Relaxed surfaces of SbP8 (C2/m)

Miller indices refer to the conventional cell with roughly a = 12.8 Å, b = 6.6 Å, c = 39.7 Å, beta = 112.4°. A slab's termination, or an adsorbate's site, needn't be the most stable one. Unless it was free, the lattice is the bulk crystal's, which may come from another functional.

A (20-1) slab (192 P and 24 Sb atoms), relaxed in r2SCAN+rVV10 with the first 97 atoms held:
216
Lattice="6.55 0 0 -3.275 37.7561 0 0 0 37.9727" pbc="T T F"
P 0 7.44 14.735
Sb -1.864 36.304 14.877
Sb 1.864 36.304 14.877
P 1.643 8.859 15.133
P 4.907 8.859 15.133
P -1.638 20.401 15.245
P 1.638 20.401 15.245
P 0 27.511 15.253
P 3.275 27.515 15.256
P 0 21.813 15.686
P 3.275 21.813 15.686
P -1.635 28.924 15.701
P 1.635 28.924 15.701
P 1.595 4.71 15.917
P 4.955 4.71 15.917
P 0 11.736 16.06
P 3.275 11.742 16.07
P 3.275 6.036 16.46
P 1.634 13.154 16.498
P 4.916 13.154 16.498
P 0 6.092 16.573
P -1.638 24.713 16.601
P 1.638 24.713 16.601
P 0 31.825 16.604
P 3.275 31.805 16.587
P 0 26.125 17.039
P 3.275 26.127 17.041
P -1.649 33.221 17.062
P 1.649 33.221 17.062
Sb 1.637 2.208 17.228
Sb 4.912 2.208 17.228
P 1.649 8.952 17.393
P 4.901 8.952 17.393
P 0 16.048 17.416
P 3.275 16.046 17.415
P 0 10.348 17.851
P 3.275 10.368 17.868
P 1.638 17.46 17.854
P 4.912 17.46 17.854
P 0 36.081 17.882
P -1.634 29.019 17.957
P 1.634 29.019 17.957
P 3.275 36.137 17.996
P 0 30.437 18.395
P 3.275 30.431 18.386
P -1.595 37.462 18.538
P 1.595 37.462 18.538
P 1.635 13.249 18.754
P 4.915 13.249 18.754
P 0 20.36 18.769
P 3.275 20.36 18.769
P 0 14.662 19.202
P 3.275 14.658 19.199
P -1.638 21.772 19.21
P 1.638 21.772 19.21
P -1.643 33.314 19.322
P 1.643 33.314 19.322
Sb 1.864 5.869 19.578
Sb 4.686 5.869 19.578
P 0 34.733 19.72
P 3.275 34.737 19.784
P 1.638 17.559 20.109
P 4.912 17.559 20.109
P 0 24.674 20.122
P 3.275 24.674 20.123
Sb 1.473 2.945 20.337
Sb 5.077 2.945 20.337
P 0 18.971 20.551
P 3.275 18.972 20.552
P -1.637 26.086 20.565
P 1.637 26.086 20.565
P 0 8.909 20.89
P 3.275 8.912 20.954
Sb 1.864 0.02 21.096
Sb 4.686 0.02 21.096
P 1.632 10.331 21.352
P 4.918 10.331 21.352
P -1.637 21.873 21.464
P 1.637 21.873 21.464
P 0 28.988 21.475
P 3.275 28.984 21.472
P 0 23.286 21.905
P 3.275 23.285 21.905
P -1.64 30.397 21.92
P 1.64 30.397 21.92
P 1.68 6.183 22.136
P 4.87 6.183 22.136
P 0 13.214 22.288
P 3.275 13.209 22.279
P 0 7.508 22.678
P 1.641 14.626 22.716
P 4.909 14.626 22.716
P 3.275 7.564 22.792
P -1.637 26.185 22.819
P 1.637 26.185 22.819
P 0 33.278 22.806
P 3.275 33.298 22.823
Sb 1.812 2.335 7.357
Sb 4.738 2.335 7.357
P 0 5.995 8.291
P 3.275 5.978 8.341
Sb -1.833 37.438 8.371
Sb 1.833 37.438 8.371
P 1.637 7.408 8.747
P 4.913 7.408 8.747
P 1.667 3.285 9.751
P 4.883 3.285 9.751
P 0 10.325 9.802
P 3.275 10.321 9.798
P 0 4.666 10.098
P 3.275 4.707 10.19
P 1.639 11.707 10.292
P 4.911 11.707 10.292
P 1.631 7.475 11.014
P 4.919 7.475 11.014
Sb 1.645 0.653 11.172
Sb 4.905 0.653 11.172
P 0 14.581 11.235
P 3.275 14.582 11.236
P 0 8.868 11.522
P 3.275 8.859 11.515
P 3.275 34.706 11.567
P 1.637 15.978 11.687
P 4.913 15.978 11.687
P 0 34.706 11.679
P -1.665 36.042 12.249
P 1.665 36.042 12.249
P 1.638 11.769 12.546
P 4.912 11.769 12.546
P 0 18.88 12.567
P 3.275 18.881 12.567
P 0 13.178 13.001
P 3.275 13.18 13.002
P -1.637 20.286 12.999
P 1.637 20.286 12.999
Sb 1.403 4.376 13.358
Sb 5.147 4.376 13.358
P -1.613 32.148 13.398
P 1.613 32.148 13.398
P 3.275 33.493 13.524
P 0 33.579 13.645
P 1.637 16.095 13.936
P 4.913 16.095 13.936
P 0 23.202 13.912
P 3.275 23.201 13.911
Sb 1.819 1.465 14.25
Sb 4.731 1.465 14.25
P 0 17.513 14.36
P 3.275 17.513 14.359
P -1.638 24.603 14.354
P 1.638 24.603 14.354
P 3.275 7.437 14.667
Sb 1.605 3.823 23.302
Sb 4.945 3.823 23.302
P 0 27.6 23.257
P 3.275 27.599 23.256
P -1.625 34.698 23.273
P 1.625 34.698 23.273
P 1.627 10.433 23.605
P 4.923 10.433 23.605
P 0 17.537 23.631
P 3.275 17.538 23.632
P 0 11.838 24.075
P 3.275 11.82 24.057
P -1.637 18.956 24.054
P 1.637 18.956 24.054
P -1.641 30.496 24.17
P 1.641 30.496 24.17
P 3.275 37.638 24.333
P 0 37.704 24.424
P 0 31.907 24.598
P 3.275 31.913 24.609
P 1.64 14.748 24.964
P 4.91 14.748 24.964
P 0 21.891 24.997
P 3.275 21.891 24.997
P 1.586 1.128 25.194
P 4.964 1.128 25.194
P 0 16.149 25.408
P 3.275 16.152 25.411
P -1.638 23.308 25.426
P 1.638 23.308 25.426
P -1.627 34.683 25.511
P 1.627 34.683 25.511
P 0 36.099 26.012
P 3.275 36.073 25.971
P -1.637 19.088 26.303
P 1.637 19.088 26.303
P 3.275 26.249 26.371
P 0 26.25 26.372
P 0 20.487 26.759
P 3.275 20.486 26.759
P -1.638 27.669 26.787
P 1.638 27.669 26.787
P 0 30.625 27.645
P -1.637 23.444 27.677
P 1.637 23.444 27.677
P 3.275 30.627 27.65
Sb 1.46 0.819 27.88
Sb 5.09 0.819 27.88
P -1.636 32.058 28.021
P 1.636 32.058 28.021
P 0 24.845 28.133
P 3.275 24.844 28.133
P 3.275 35.114 28.65
P 0 35.195 28.657
P -1.638 27.858 29.037
P 1.638 27.858 29.037
P -1.679 36.441 29.404
P 1.679 36.441 29.404
P 0 29.274 29.45
P 3.275 29.273 29.455
P -1.628 32.387 30.241
P 1.628 32.387 30.241
P 0 33.837 30.55
P 3.275 33.813 30.554

A (221) slab (256 P and 32 Sb atoms), relaxed in r2SCAN+rVV10 with the first 108 atoms held:
288
Lattice="7.181 0 0 -2.3265 76.048 0 0 0 25.2613" pbc="T T F"
P 4.729 27.55 10.643
P 2.635 31.564 10.603
P -0.034 65.579 10.639
P -2.062 69.591 10.633
P 2.614 3.452 10.713
P 0.635 7.43 10.724
P 5.761 11.457 10.708
P 3.71 15.48 10.693
P 1.653 19.507 10.675
P -0.405 23.532 10.658
P 3.043 45.472 10.719
P 1.012 49.478 10.709
P -1.045 53.504 10.692
P 4.08 57.53 10.675
P 2.025 61.555 10.658
Sb 6.389 2.484 10.816
P 5.151 41.434 10.76
Sb 4.524 37.273 11.223
Sb -0.23 75.297 11.223
Sb 2.659 72.063 11.629
P 0.856 25.069 11.736
P 6.005 29.075 11.726
P 3.897 33.112 11.685
P 3.287 63.089 11.737
P 1.232 67.116 11.721
P -0.747 71.095 11.732
P 3.929 4.955 11.812
P 1.901 8.967 11.806
P -0.157 12.991 11.787
P 4.968 17.016 11.77
P 2.912 21.042 11.753
P -0.768 42.982 11.842
P 4.319 46.996 11.802
P 2.272 51.014 11.787
P 0.214 55.04 11.77
P 5.339 59.067 11.752
P 2.583 29.863 12.02
Sb 0.026 33.935 12.018
P -0.11 63.88 12.047
P 5.005 67.885 12.029
P 5.693 9.764 12.122
P 3.635 13.786 12.106
P 1.577 17.813 12.088
P -0.48 21.837 12.069
P 4.641 25.855 12.052
P 3.004 43.781 12.137
P 0.938 47.787 12.126
P -1.119 51.811 12.105
P 4.004 55.837 12.088
P 1.946 59.861 12.07
P 2.738 1.821 12.199
P 0.565 5.751 12.158
P 5.126 39.826 12.272
Sb 0.262 36.935 12.489
Sb 2.539 74.884 12.772
P 4.855 71.994 12.989
P -0.566 26.008 13.139
P 4.562 30.02 13.103
P 2.389 33.95 13.063
P 1.863 64.033 13.135
P -0.203 68.039 13.124
Sb 5.102 1.836 13.243
P 2.545 5.908 13.242
P 0.486 9.916 13.209
P 5.608 13.934 13.192
P 3.55 17.959 13.173
P 1.493 21.985 13.155
P 4.977 43.934 13.232
P 2.911 47.939 13.214
P 0.855 51.958 13.191
P -1.203 55.983 13.173
P 3.92 60.009 13.156
P 1.198 30.816 13.45
P 3.569 68.837 13.419
P 6.304 6.697 13.535
P 4.272 10.703 13.526
P 2.215 14.729 13.508
P 0.159 18.755 13.491
P 5.285 22.78 13.475
P 3.226 26.804 13.455
P 3.548 40.725 13.529
P 1.569 44.703 13.54
P -0.486 48.73 13.524
P 4.643 52.753 13.509
P 2.587 56.78 13.492
P 0.529 60.805 13.474
P -1.518 64.823 13.459
P 1.23 2.659 13.576
Sb 0.142 39.757 13.632
Sb 3.031 36.522 14.039
Sb -1.723 74.546 14.039
Sb 5.919 33.288 14.445
P 4.492 28.341 14.537
P 2.513 32.32 14.548
P -0.243 66.348 14.542
P 4.831 70.385 14.501
P 0.398 8.221 14.618
P 5.532 12.239 14.604
P 3.475 16.265 14.586
P 1.418 20.292 14.569
P -0.634 24.314 14.553
P 4.863 42.228 14.628
P 2.835 46.241 14.622
P 0.776 50.264 14.603
P -1.279 54.289 14.586
P 3.846 58.315 14.569
P 1.789 62.342 14.552
P 2.492 4.208 14.658
P 4.078 6.928 6.938
P 2.363 11.092 7.147
P -0.258 45.206 7.056
P 5.571 19.399 7.202
P 3.445 23.295 7.183
P 1.426 27.641 7.221
P -0.542 31.622 7.238
P 4.808 49.11 7.155
P 0.814 57.419 7.198
P -1.323 61.304 7.169
P 0.402 15.469 7.277
P 5.858 35.34 7.325
P 2.823 53.476 7.275
P 3.908 65.681 7.254
Sb 1.273 0.647 7.367
P 2.21 69.82 7.503
P 0.434 11.652 7.63
P 1.487 23.809 7.624
P 2.87 49.647 7.614
P 3.901 61.811 7.608
P 4.125 3.636 7.732
P 4.469 32.149 7.715
P 1.513 73.279 7.75
Sb 1.557 3.457 7.819
P 2.288 7.887 7.762
P 5.531 16.132 7.816
P 3.561 20.037 7.753
P -0.64 28.289 7.768
P -0.553 41.832 7.761
P 4.936 45.933 7.755
P 0.775 54.149 7.814
P -1.195 58.061 7.754
P 1.866 66.389 7.809
P 0.015 70.323 7.835
Sb 2.068 42.161 8.08
Sb 0.427 33.791 8.441
P 4.942 5.643 8.466
P 0.159 43.772 8.567
P 3.225 9.783 8.729
P 2.252 26.497 8.742
Sb 5.951 37.74 8.68
P 1.248 14.377 8.819
P 6.341 18.092 8.774
P 4.297 22.012 8.775
P 0.178 30.174 8.77
P 5.115 33.991 8.814
P 5.694 47.855 8.774
P 3.675 52.401 8.825
P 1.585 56.112 8.769
P -0.46 60.032 8.77
P 4.704 64.523 8.778
Sb 3.513 71.934 8.761
Sb 1.388 75.73 8.767
P 2.741 68.191 8.914
P 6.179 26.68 9.227
P 4.107 30.592 9.238
P 1.448 64.743 9.222
P -0.559 68.669 9.219
P 0.615 71.97 9.22
P 5.183 14.571 9.318
P 3.104 18.545 9.3
P 1.015 22.507 9.295
P 0.427 52.591 9.321
P -1.651 56.567 9.3
P 3.439 60.525 9.293
P 2.017 6.449 9.366
P -0.001 10.413 9.359
P 4.508 44.5 9.371
P 2.437 48.437 9.363
P 4.141 2.43 9.547
P -0.611 40.459 9.491
Sb 4.468 75.925 9.64
Sb 1.546 37.622 9.899
P 3.691 34.763 10.203
P 4.031 6.56 10.268
P 1.96 10.603 10.332
P 2.934 22.714 10.336
P -1.822 60.735 10.329
P -1.081 72.783 10.273
P 5.013 18.736 10.396
P 0.863 26.828 10.384
P 6.005 30.801 10.375
P -0.689 44.648 10.409
P 4.385 48.653 10.353
P 0.26 56.758 10.393
P 3.3 64.863 10.407
P 1.299 68.835 10.412
P -0.132 14.758 10.458
P 2.292 52.782 10.461
Sb 1.721 40.525 10.568
Sb 1.08 71.294 14.693
P 5.26 21.014 14.803
P 1.502 42.984 14.849
P 0.509 59.038 14.8
P 6.303 4.97 14.886
P 4.264 8.943 14.878
P 2.194 13.057 14.926
P 0.114 17.035 14.865
P 3.167 25.169 14.93
P -0.5 46.957 14.854
P 4.623 51.084 14.932
P 2.541 55.062 14.868
P -1.584 63.166 14.908
P 3.49 67.171 14.852
P 1.096 29.211 14.993
P 3.882 39.036 14.988
P 1.437 1.008 15.058
Sb 1.255 74.197 15.362
Sb 5.514 35.894 15.621
P 0.986 33.342 15.714
P 3.412 71.361 15.77
P -0.055 21.2 15.943
P 5.128 25.359 15.903
P 3.111 29.323 15.895
P 2.374 59.229 15.94
P 0.364 63.382 15.898
P -1.707 67.319 15.89
P 1.021 5.179 16.023
P 6.13 9.092 16.035
P 4.112 13.265 15.966
P 2.023 17.227 15.961
P 2.186 39.85 16.042
P 3.359 43.151 16.042
P 1.353 47.077 16.039
P -0.638 51.295 15.968
P 4.452 55.253 15.961
P 0.06 43.629 16.347
P 0.013 1.78 16.447
P 3.879 21.394 16.442
P -0.874 59.418 16.436
P 4.949 5.597 16.491
P 2.875 9.274 16.52
P 0.83 13.76 16.486
P 5.968 17.68 16.487
P 1.903 25.989 16.533
Sb 1.413 36.09 16.494
Sb -0.712 39.885 16.501
P 5.278 47.296 16.483
P 3.26 51.788 16.491
P 1.216 55.707 16.492
P 4.287 63.964 16.487
Sb 4.03 74.079 16.581
P 2.642 68.048 16.695
Sb 4.701 1.981 16.82
P 0.185 30.128 16.795
Sb 0.733 69.659 17.181
P -0.403 19.639 17.445
Sb 3.571 32.315 17.442
P 2.786 41.497 17.426
P 2.026 57.671 17.447
P 0.659 3.622 17.546
P 5.767 7.483 17.494
P 1.567 15.734 17.508
P 2.839 27.885 17.499
P 1.003 32.136 17.529
P 1.288 38.54 17.511
P 0.935 45.43 17.452
P 3.996 53.759 17.507
P 5.046 65.886 17.506
P 3.354 69.987 17.5
P 3.641 11.962 17.638
P 4.693 24.119 17.631
P -0.069 62.172 17.647
P -1.1 50.008 17.654
P 0.591 42 17.758
P 6.45 0.432 17.936
Sb 3.854 35.124 17.894
P 5.669 4.149 18.024
P 3.702 8.131 18.041
P 4.726 20.302 17.985
P -1.108 46.139 18.007
P -0.022 58.344 17.986
P 1.683 12.477 18.078
P -0.443 16.372 18.059
P 2.764 24.679 18.115
P 4.124 50.516 18.092
P 1.987 54.401 18.063
P 5.173 62.71 18.106
P 3.059 66.614 18.205
P 1.049 28.844 18.323

A (11-1) slab (256 P and 32 Sb atoms), relaxed in r2SCAN+rVV10 with the first 102 atoms held:
288
Lattice="14.362 0 0 -2.0536 36.7555 0 0 0 25.9335" pbc="T T F"
P -0.352 31.057 10.763
P 6.829 31.057 10.763
P 1.901 9.509 11.301
P 9.082 9.509 11.301
P 5.693 10.357 11.426
P 12.874 10.357 11.426
P 1.418 21.165 11.386
P 8.599 21.165 11.386
Sb 4.456 36.718 11.363
Sb 11.637 36.718 11.363
P 2.614 3.89 11.505
P 9.795 3.89 11.505
P 5.608 14.661 11.508
P 12.789 14.661 11.508
P 5.207 22.011 11.513
P 12.387 22.011 11.513
P 0.91 32.812 11.46
P 8.091 32.812 11.46
P 2.215 15.507 11.633
P 9.396 15.507 11.633
P 5.124 26.316 11.591
P 12.304 26.316 11.591
Sb 4.219 33.69 11.595
Sb 11.4 33.69 11.595
P 1.742 27.16 11.724
P 8.923 27.16 11.724
Sb 6.389 2.971 11.827
Sb 13.57 2.971 11.827
P 3.929 5.605 12.228
P 11.11 5.605 12.228
P 3.475 17.25 12.329
P 10.655 17.25 12.329
P 0.565 6.46 12.382
P 7.746 6.46 12.382
P 0.486 10.755 12.448
P 7.667 10.755 12.448
P 3.018 28.892 12.428
P 10.199 28.892 12.428
P 0.084 18.098 12.455
P 7.265 18.098 12.455
P -0.001 22.404 12.536
P 7.18 22.404 12.536
P -0.404 29.727 12.532
P 6.777 29.727 12.532
P 4.272 11.593 12.575
P 11.453 11.593 12.575
P -0.598 33.945 12.608
P 6.583 33.945 12.608
P 3.789 23.253 12.662
P 10.97 23.253 12.662
Sb 0.043 36.672 12.967
Sb 7.224 36.672 12.967
P 2.738 2.644 13.326
P 9.919 2.644 13.326
P 5.532 13.336 13.271
P 12.713 13.336 13.271
P 2.545 6.861 13.401
P 9.726 6.861 13.401
P 2.141 14.184 13.398
P 9.322 14.184 13.398
P 5.05 24.996 13.358
P 12.231 24.996 13.358
P 6.304 7.696 13.506
P 13.485 7.696 13.506
P 2.057 18.49 13.478
P 9.238 18.49 13.478
P 1.654 25.834 13.485
P 8.835 25.834 13.485
P 5.847 19.339 13.605
P 13.028 19.339 13.605
P 1.575 30.129 13.551
P 8.756 30.129 13.551
P 5.392 30.983 13.705
P 12.573 30.983 13.705
Sb 2.932 33.618 14.106
Sb 10.113 33.618 14.106
P 0.398 9.429 14.209
P 7.579 9.429 14.209
Sb 5.102 2.899 14.339
Sb 12.283 2.899 14.339
P 4.198 10.273 14.343
P 11.379 10.273 14.343
P -0.075 21.081 14.3
P 7.106 21.081 14.3
P 4.115 14.578 14.42
P 11.296 14.578 14.42
P 3.713 21.928 14.425
P 10.894 21.928 14.425
P -0.474 32.699 14.428
P 6.707 32.699 14.428
P 1.23 3.776 14.474
P 8.411 3.776 14.474
P 0.722 15.424 14.547
P 7.903 15.424 14.547
P 3.628 26.232 14.508
P 10.809 26.232 14.508
P 0.239 27.08 14.633
P 7.42 27.08 14.633
Sb 2.812 36.626 14.57
Sb 9.993 36.626 14.57
P 2.492 5.532 15.171
P 9.673 5.532 15.171
P 0.438 12.465 7.042
P 7.617 12.46 7.041
P -0.029 24.089 7.123
P 7.143 24.091 7.12
P 5.278 15.161 7.273
P 12.459 15.163 7.273
P 4.732 26.712 7.33
P 11.934 26.724 7.331
P 11.562 7.456 7.439
Sb 12.091 0.492 7.498
P 12.849 2.959 7.51
P 4.44 7.526 7.478
P 5.697 2.852 7.566
P 2.189 7.426 7.56
P 9.314 7.413 7.556
P 4.029 19.253 7.622
P 11.209 19.252 7.619
P 1.779 19.137 7.656
P 8.959 19.136 7.655
P 3.801 30.673 7.677
P 11.116 30.692 7.735
P 10.358 9.341 7.836
P 8.877 31.189 7.837
P 3.187 9.379 7.853
P 1.572 31.233 7.864
P 2.76 21.094 7.974
P 9.94 21.093 7.976
P 9.329 33.364 8.139
P -0.455 13.973 8.207
P 6.725 13.968 8.206
P 2.068 33.414 8.152
P -0.951 25.584 8.274
P 6.218 25.583 8.273
P 0.281 10.736 8.384
P 7.456 10.727 8.379
P 4.234 4.135 8.513
P -0.197 22.37 8.479
P 6.983 22.372 8.478
P 11.259 4.051 8.554
Sb 4.58 32.986 8.626
Sb 0.37 0.003 8.7
P 3.85 15.917 8.696
P 11.029 15.917 8.696
Sb 11.864 33.06 8.703
Sb 7.936 0.265 8.833
P 3.346 27.466 8.8
P 10.55 27.477 8.801
Sb 7.671 3.116 9.014
P 12.367 6.031 9.028
Sb 0.507 2.899 9.091
P 5.246 6.136 9.077
P 4.816 17.907 9.272
P 11.996 17.907 9.27
P 4.406 29.376 9.376
P 11.632 29.36 9.426
P 2.29 10.7 9.504
P 9.472 10.682 9.49
P 1.988 6.468 9.558
P 9.146 6.471 9.565
P 5.839 11.6 9.64
P 13.02 11.601 9.64
P 1.523 18.155 9.638
P 8.703 18.155 9.638
P 1.803 22.382 9.612
P 8.983 22.383 9.612
P 1.207 29.976 9.637
P 8.408 29.971 9.633
P 7.86 34.019 9.572
P 5.359 23.25 9.728
P 12.543 23.25 9.728
P 0.72 34.128 9.711
Sb 8.549 36.635 9.974
P -0.204 13.395 10.314
P 6.978 13.394 10.313
Sb 1.553 36.57 10.33
P 4.223 2.931 10.372
P 11.362 2.854 10.41
P 3.69 14.433 10.355
P 10.871 14.434 10.355
P -0.68 25.049 10.394
P 6.499 25.05 10.392
P 3.903 7.033 10.546
P 11.09 6.998 10.516
P 3.197 26.017 10.481
P 10.381 26.02 10.476
P 0.589 7.796 10.616
P 7.761 7.806 10.624
P 3.394 18.727 10.697
P 10.575 18.727 10.697
P 0.112 19.469 10.706
P 7.293 19.469 10.706
P 3.062 30.341 10.796
P 10.252 30.335 10.801
P 6.259 6.247 15.138
P 13.431 6.253 15.133
P 2.029 17.12 15.227
P 9.209 17.12 15.227
P 5.927 17.862 15.236
P 13.108 17.862 15.237
P 1.56 28.782 15.31
P 8.732 28.793 15.318
P 5.418 29.555 15.387
P 12.593 29.591 15.417
P 6.124 10.572 15.453
P 13.302 10.569 15.457
P 2.822 11.539 15.542
P 10.001 11.54 15.54
P 12.321 33.735 15.524
Sb 7.768 0.019 15.603
P 5.631 22.156 15.578
P 12.812 22.155 15.578
P 2.343 23.195 15.62
P 9.526 23.194 15.62
P 5.098 33.657 15.562
Sb -1.282 36.709 15.959
P 8.601 2.461 16.223
P 3.962 13.339 16.206
P 11.141 13.338 16.206
P 0.913 6.618 16.301
P 8.114 6.612 16.297
P 0.339 14.206 16.322
P 7.518 14.207 16.322
P 0.618 18.434 16.296
P 7.799 18.434 16.296
P 3.482 24.989 16.293
P 10.663 24.987 16.293
P 1.462 2.569 16.362
P -0.151 25.906 16.443
P 7.031 25.889 16.429
P 0.176 30.117 16.369
P 7.333 30.12 16.375
P 12.051 7.229 16.508
P 4.916 7.213 16.557
P 4.505 18.682 16.662
P 11.687 18.682 16.664
Sb 8.814 33.69 16.842
P 4.075 30.452 16.856
P 11.316 30.557 16.906
Sb 1.65 33.473 16.919
P 5.976 9.123 17.134
P 13.133 9.111 17.133
Sb 1.385 36.324 17.1
Sb 11.819 3.529 17.231
P 5.471 20.672 17.237
P 12.654 20.671 17.238
Sb 8.951 36.586 17.234
Sb 4.742 3.603 17.308
P 5.087 32.453 17.421
P 12.424 32.537 17.379
P 2.339 14.217 17.455
P 9.518 14.219 17.455
P 9.04 25.853 17.549
P 1.866 25.861 17.554
P 3.103 11.006 17.661
P 10.272 11.004 17.66
P 2.597 22.62 17.728
P 9.776 22.616 17.727
P -0.007 3.225 17.794
P 7.253 3.174 17.781
P -0.619 15.496 17.958
P 6.561 15.495 17.959
P 0.444 5.399 18.097
P 7.749 5.355 18.07
P -1.037 27.247 18.097
P 6.134 27.209 18.081
P 12.567 5.897 18.198
P 5.52 5.916 18.257
P 5.292 17.336 18.312
P 12.474 17.337 18.315
P 0.362 17.453 18.278
P 7.543 17.451 18.277
P 0.007 29.175 18.378
P 7.132 29.163 18.374
P 10.834 33.629 18.423
P 3.624 33.737 18.368
Sb 11.592 36.096 18.436
P 4.881 29.063 18.455
P 12.121 29.133 18.495
P 4.589 9.877 18.603
P 11.749 9.865 18.603
P 4.043 21.428 18.66
P 11.224 21.426 18.661
P 2.179 12.498 18.813
P 9.35 12.5 18.811
P 1.704 24.129 18.893
P 8.884 24.124 18.892
